Relaxed structures: P42/mnm MnO2(100) on Fd-3m Ge(100)

4 cells of MnO2(100) on 3 of Ge(100), with [001] along [001]; the film is strained by −1.2% and −3.1% in the plane and +2.0% along its normal. The learned potential PET-MAD placed the film on the substrate, for up to three pairs of terminations. DFT then relaxed up to 6 Å on each side of the interface, with the rest of the substrate held and the rest of the film rigid, and the same atoms of each slab alone.

The strained slab of P42/mnm MnO2(100) alone (40 Mn and 80 O atoms), relaxed in r2SCAN+rVV10:
120
Lattice="4.0008 4.0008 0 -8.0016 4.0008 0 0 0 35.84" pbc="T T F"
O -2.907 3.052 6.952
O -7.908 4.052 6.952
O -0.907 5.052 6.952
O -5.908 6.053 6.952
Mn 0.648 1.497 7.882
Mn -4.353 2.497 7.882
Mn 2.648 3.497 7.882
Mn -2.352 4.497 7.882
O -1.092 1.237 8.617
O 0.908 3.237 8.617
O -4.093 4.237 8.617
O -2.092 6.238 8.617
O -1.556 3.701 9.279
O -6.557 4.701 9.279
O 0.445 5.702 9.279
O -4.556 6.702 9.279
Mn -1.888 2.033 10.074
Mn 0.113 4.033 10.074
Mn -4.888 5.033 10.074
Mn -2.888 7.034 10.074
O -0.267 2.413 10.903
O -5.268 3.413 10.903
O 1.733 4.413 10.903
O -3.268 5.413 10.903
O -2.77 2.915 11.499
O -7.771 3.916 11.499
O -0.77 4.916 11.499
O -5.771 5.916 11.499
Mn 0.616 1.532 12.333
Mn -4.385 2.532 12.333
Mn 2.617 3.532 12.333
Mn -2.384 4.533 12.333
O -0.962 1.102 13.222
O 1.039 3.102 13.222
O -3.962 4.102 13.222
O -1.962 6.103 13.222
O -1.462 3.602 13.679
O -6.463 4.602 13.679
O 0.539 5.602 13.679
O -4.462 6.602 13.679
Mn -1.885 2.033 14.568
Mn 0.116 4.033 14.568
Mn -4.885 5.033 14.568
Mn -2.885 7.034 14.568
O -0.308 2.465 15.457
O -5.309 3.466 15.457
O 1.692 4.466 15.457
O -3.309 5.466 15.457
O -2.808 2.967 15.912
O -7.809 3.967 15.912
O -0.808 4.967 15.912
O -5.809 5.968 15.912
Mn 0.616 1.532 16.802
Mn -4.385 2.532 16.802
Mn 2.617 3.532 16.802
Mn -2.384 4.533 16.802
O -0.962 1.102 17.691
O 1.039 3.102 17.691
O -3.962 4.102 17.691
O -1.962 6.103 17.691
O -1.462 3.602 18.148
O -6.463 4.602 18.148
O 0.539 5.602 18.148
O -4.462 6.602 18.148
Mn -1.885 2.033 19.037
Mn 0.116 4.033 19.037
Mn -4.885 5.033 19.037
Mn -2.885 7.034 19.037
O -0.308 2.465 19.927
O -5.309 3.466 19.927
O 1.692 4.466 19.927
O -3.309 5.466 19.927
O -2.808 2.967 20.382
O -7.809 3.967 20.382
O -0.808 4.967 20.382
O -5.809 5.968 20.382
Mn 0.616 1.532 21.272
Mn -4.385 2.532 21.272
Mn 2.617 3.532 21.272
Mn -2.384 4.533 21.272
O -0.962 1.102 22.161
O 1.039 3.102 22.161
O -3.962 4.102 22.161
O -1.962 6.103 22.161
O -1.462 3.602 22.618
O -6.463 4.602 22.618
O 0.539 5.602 22.618
O -4.462 6.602 22.618
Mn -1.885 2.033 23.507
Mn 0.116 4.033 23.507
Mn -4.885 5.033 23.507
Mn -2.885 7.034 23.507
O -0.28 2.427 24.354
O -5.281 3.427 24.354
O 1.721 4.428 24.354
O -3.28 5.428 24.354
O -2.779 2.926 24.927
O -7.78 3.927 24.927
O -0.779 4.927 24.927
O -5.78 5.927 24.927
Mn 0.607 1.539 25.765
Mn -4.395 2.539 25.765
Mn 2.607 3.54 25.765
Mn -2.394 4.54 25.765
O -1.056 1.201 26.556
O 0.944 3.202 26.556
O -4.057 4.202 26.556
O -2.056 6.202 26.556
O -1.6 3.75 27.258
O -6.601 4.75 27.258
O 0.4 5.75 27.258
O -4.601 6.75 27.258
Mn -1.84 1.987 28.016
Mn 0.16 3.987 28.016
Mn -4.841 4.987 28.016
Mn -2.84 6.988 28.016
O -0.454 2.602 28.991
O -5.455 3.602 28.991
O 1.546 4.603 28.991
O -3.455 5.603 28.991
